Relaxed point defects in Ti4TaC4 (I4/m)

Each is one defect in a periodic cell, named by the atoms that it adds and removes. Nearby atoms may have rearranged, and its site needn't be the most stable one. Unless it was free, the lattice is the bulk crystal's, which may come from another functional.

One interstitial C atom (C33Ta8Ti32), relaxed in r2SCAN with the lattice free:
73
Lattice="-6.909 6.909 0 6.909 6.909 0 0 -6.909 -8.632" pbc="T T T"
Ta 3.457 3.45 -6.572
C -1.383 -2.778 -6.461
Ti 0.761 -2.178 -6.489
C 2.775 -1.396 -6.481
Ti -2.162 -0.758 -6.467
Ti 2.167 0.749 -6.467
Ti -4.733 0.754 -6.489
C -2.77 1.388 -6.481
C 4.138 1.381 -6.461
Ti -0.756 2.169 -6.489
Ti 6.158 2.16 -6.467
C -5.515 2.768 -6.481
C 1.388 2.769 -6.461
Ta -3.452 3.45 -6.494
C -1.39 4.132 -6.481
Ti 0.756 4.74 -6.467
C 2.776 5.519 -6.461
Ti -2.171 6.146 -6.489
C 0.684 -2.07 -4.321
C -2.063 -0.686 -4.32
Ta 0.002 -0.004 -4.321
C 2.068 0.678 -4.32
Ti -2.689 1.275 -4.324
Ti 4.22 1.275 -4.318
C -0.68 2.061 -4.321
Ti -5.627 2.687 -4.324
Ti 1.281 2.687 -4.318
Ti -1.277 4.213 -4.324
Ti 5.632 4.213 -4.318
C 0.684 4.839 -4.32
Ti -4.215 5.625 -4.324
Ti 2.694 5.625 -4.318
C -2.063 6.223 -4.321
Ta 0.002 6.905 -4.321
C 2.068 7.587 -4.321
C -0.68 8.97 -4.32
Ti 2.176 0.754 -2.153
C -2.771 1.381 -2.181
Ti -0.751 2.16 -2.175
C 1.394 2.768 -2.161
C -1.383 4.131 -2.181
C 5.519 4.132 -2.161
Ti -6.153 4.74 -2.175
Ti 0.761 4.731 -2.153
C -4.133 5.519 -2.181
C 2.775 5.513 -2.161
Ti 4.738 6.146 -2.153
Ti -2.162 6.151 -2.175
Ti 2.167 7.658 -2.175
C -2.77 8.297 -2.161
Ti -0.756 9.078 -2.153
C 1.388 9.678 -2.181
Ta -3.452 3.45 -2.07
Ta 3.457 3.45 -2.147
C -0.673 2.056 -0.005
Ti 1.272 2.69 -0.005
C -3.452 3.45 -0.005
Ti -1.344 4.189 -0.005
C 0.695 4.844 -0.005
Ti -4.191 5.558 -0.005
Ti 2.697 5.635 -0.005
C -2.058 6.229 -0.005
C 4.851 6.212 -0.005
Ta -6.907 6.905 -0.005
Ta 0.002 6.905 -0.005
C -4.846 7.597 -0.005
C 2.063 7.58 -0.005
Ti -2.692 8.174 -0.005
Ti 4.196 8.251 -0.005
C -0.69 8.965 -0.005
Ti 1.349 9.62 -0.005
Ti -1.267 11.119 -0.005
C 0.678 11.753 -0.005
